Relaxed surfaces of PbNb2O6 (Pbcn)

Miller indices refer to the conventional cell with roughly a = 15.7 Å, b = 5.8 Å, c = 5.3 Å. A slab's termination, or an adsorbate's site, needn't be the most stable one. Unless it was free, the lattice is the bulk crystal's, which may come from another functional.

A (100) slab (8 Nb, 24 O and 4 Pb atoms), relaxed in r2SCAN:
36
Lattice="5.265 0 0 0 5.9547 0 0 0 30.5032" pbc="T T F"
Pb 4.03 1.115 7.742
O 2.145 0.818 8.893
O 4.707 5.326 8.871
O 5.111 2.435 9.192
O 2.58 3.472 9.187
Nb 4.135 4.082 10.037
Nb 1.534 1.999 10.113
O 0.623 3.825 11.19
O 3.213 2.147 11.297
O 0.626 0.885 11.436
O 3.262 5.116 11.41
Nb 4.181 1.088 12.59
Nb 1.542 4.875 12.564
O 2.654 0.377 13.532
O 0.013 5.533 13.518
O 2.032 3.623 13.744
O 4.667 2.306 13.814
Pb 3.934 4.31 15.235
Pb 1.331 1.644 15.268
O 0.598 3.649 16.689
O 3.233 2.332 16.76
O 5.252 0.422 16.986
O 2.611 5.578 16.971
Nb 3.723 1.079 17.94
Nb 1.084 4.867 17.913
O 2.003 0.839 19.093
O 4.639 5.07 19.067
O 2.052 3.808 19.206
O 4.642 2.129 19.313
Nb 3.731 3.956 20.391
Nb 1.13 1.873 20.466
O 2.685 2.483 21.316
O 0.154 3.519 21.312
O 0.558 0.629 21.632
O 3.12 5.136 21.61
Pb 1.235 4.84 22.761
